Relaxed crystal structures

ThOs4As12 (Im-3), relaxed in r2SCAN:
{"group": "Im-3", "cell": {"a": 8.56}, "sites": [["Th", "2a", 0, 0, 0], ["Os", "8c", 0.25, 0.25, 0.25], ["As", "24g", 0, 0.1488, 0.347]]}

ThFe4P12 (Im-3), relaxed in r2SCAN:
{"group": "Im-3", "cell": {"a": 7.781}, "sites": [["Th", "2a", 0, 0, 0], ["Fe", "8c", 0.25, 0.25, 0.25], ["P", "24g", 0, 0.1518, 0.3517]]}

UFe4P12 (Im-3), relaxed in r2SCAN:
{"group": "Im-3", "cell": {"a": 7.746}, "sites": [["U", "2a", 0, 0, 0], ["Fe", "8c", 0.25, 0.25, 0.25], ["P", "24g", 0, 0.1511, 0.35]]}

NpFe4P12 (Im-3), relaxed in r2SCAN:
{"group": "Im-3", "cell": {"a": 7.743}, "sites": [["Np", "2a", 0, 0, 0], ["Fe", "8c", 0.25, 0.25, 0.25], ["P", "24g", 0, 0.151, 0.35]]}

CmFe4P12 (Im-3), relaxed in r2SCAN:
{"group": "Im-3", "cell": {"a": 7.767}, "sites": [["Cm", "2a", 0, 0, 0], ["Fe", "8c", 0.25, 0.25, 0.25], ["P", "24g", 0, 0.1502, 0.3524]]}

ThRu4P12 (Im-3), relaxed in r2SCAN:
{"group": "Im-3", "cell": {"a": 8.074}, "sites": [["Th", "2a", 0, 0, 0], ["Ru", "8c", 0.25, 0.25, 0.25], ["P", "24g", 0, 0.144, 0.3557]]}
